Relaxed structures: F-43m AlP(110) on R-3m KNdS2(10-14)

7 cells of AlP(110) on 4 of KNdS2(10-14), with [1-1-1] along [3-2-1-1]; the film is strained by +3.2% and −4.3% in the plane and +0.3% along its normal. The learned potential PET-MAD placed the film on the substrate, for up to three pairs of terminations. DFT then relaxed up to 6 Å on each side of the interface, with the rest of the substrate held and the rest of the film rigid, and the same atoms of each slab alone.

The strained slab of F-43m AlP(110) alone (70 Al and 70 P atoms), relaxed in r2SCAN+rVV10:
140
Lattice="4.1721 8.7373 0 -12.5163 8.7373 0 0 0 32" pbc="T T F"
P -0.106 3.272 7.102
P -6.066 5.769 7.103
P -0.701 7.016 7.102
P -6.662 9.514 7.102
P -1.297 10.761 7.103
P -7.258 13.258 7.102
P -7.854 17.002 7.101
Al -4.642 4.092 7.721
Al 0.722 5.339 7.721
Al -5.238 7.837 7.721
Al 0.126 9.084 7.721
Al -11.198 10.333 7.72
Al -5.834 11.582 7.721
Al -6.43 15.326 7.721
Al -1.264 2.942 9.137
Al -7.225 5.439 9.137
Al -1.86 6.686 9.136
Al 3.504 7.935 9.136
Al -7.821 9.183 9.137
Al -2.456 10.431 9.137
Al -8.417 12.928 9.136
P -2.94 4.552 9.239
P 2.425 5.801 9.239
P -8.9 7.049 9.239
P -3.536 8.297 9.239
P 1.829 9.545 9.239
P -9.496 10.793 9.239
P -4.131 12.041 9.239
P 0.013 3.286 11.139
P -5.947 5.783 11.139
P -0.583 7.031 11.139
P -6.544 9.528 11.139
P -1.179 10.775 11.139
P -7.14 13.272 11.139
P -7.736 17.017 11.139
Al -4.264 4.17 11.181
Al 1.101 5.418 11.181
Al -4.86 7.915 11.181
Al 0.505 9.162 11.181
Al -10.82 10.411 11.181
Al -5.456 11.66 11.181
Al -6.052 15.404 11.181
Al -1.273 2.93 13.098
P -2.943 4.542 13.099
Al -7.233 5.427 13.098
P 2.421 5.79 13.099
Al -1.869 6.675 13.098
P -8.903 7.039 13.099
Al 3.495 7.923 13.098
P -3.539 8.287 13.099
Al -7.829 9.171 13.098
P 1.825 9.535 13.099
Al -2.465 10.419 13.098
P -9.499 10.783 13.099
P -4.135 12.031 13.099
Al -8.425 12.916 13.098
P 0.037 3.294 15.036
Al -4.253 4.179 15.036
Al 1.111 5.427 15.036
P -5.923 5.79 15.036
P -0.559 7.039 15.036
Al -4.849 7.923 15.036
Al 0.515 9.171 15.036
P -6.519 9.535 15.036
Al -10.809 10.419 15.036
P -1.155 10.783 15.036
Al -5.445 11.668 15.036
P -7.115 13.28 15.036
Al -6.041 15.412 15.036
P -7.711 17.024 15.036
Al -1.273 2.93 16.973
P -2.943 4.542 16.974
Al -7.233 5.427 16.973
P 2.421 5.79 16.974
Al -1.869 6.675 16.973
P -8.903 7.039 16.974
Al 3.495 7.923 16.973
P -3.539 8.287 16.974
Al -7.829 9.171 16.973
P 1.825 9.535 16.974
Al -2.465 10.419 16.973
P -9.499 10.783 16.974
P -4.135 12.031 16.974
Al -8.425 12.916 16.973
P 0.037 3.294 18.911
Al -4.253 4.179 18.91
Al 1.111 5.427 18.91
P -5.923 5.79 18.911
P -0.559 7.039 18.911
Al -4.849 7.923 18.91
Al 0.515 9.171 18.91
P -6.519 9.535 18.911
Al -10.809 10.419 18.91
P -1.155 10.783 18.911
Al -5.445 11.668 18.91
P -7.115 13.28 18.911
Al -6.041 15.412 18.91
P -7.711 17.024 18.911
Al -1.288 2.921 20.821
Al -7.249 5.417 20.821
Al -1.885 6.665 20.821
Al 3.48 7.914 20.821
Al -7.845 9.162 20.821
Al -2.481 10.41 20.821
Al -8.441 12.906 20.821
P -2.965 4.533 20.86
P 2.399 5.781 20.86
P -8.926 7.03 20.86
P -3.561 8.278 20.86
P 1.803 9.526 20.86
P -9.522 10.774 20.86
P -4.157 12.022 20.86
P 0.038 3.298 22.757
P -5.922 5.795 22.757
P -0.558 7.043 22.757
P -6.518 9.539 22.757
P -1.154 10.788 22.757
P -7.114 13.284 22.757
P -7.71 17.029 22.757
Al -4.252 4.189 22.859
Al 1.112 5.437 22.859
Al -4.848 7.933 22.859
Al 0.516 9.181 22.859
Al -10.809 10.43 22.859
Al -5.444 11.678 22.859
Al -6.041 15.422 22.859
Al -1.67 2.837 24.268
Al -7.63 5.333 24.268
Al -2.266 6.582 24.268
Al 3.098 7.83 24.268
Al -8.226 9.078 24.268
Al -2.862 10.326 24.268
Al -8.822 12.822 24.268
P -3.083 4.515 24.886
P 2.282 5.763 24.886
P -9.043 7.011 24.886
P -3.679 8.259 24.886
P 1.686 9.508 24.886
P -9.639 10.756 24.886
P -4.275 12.004 24.886
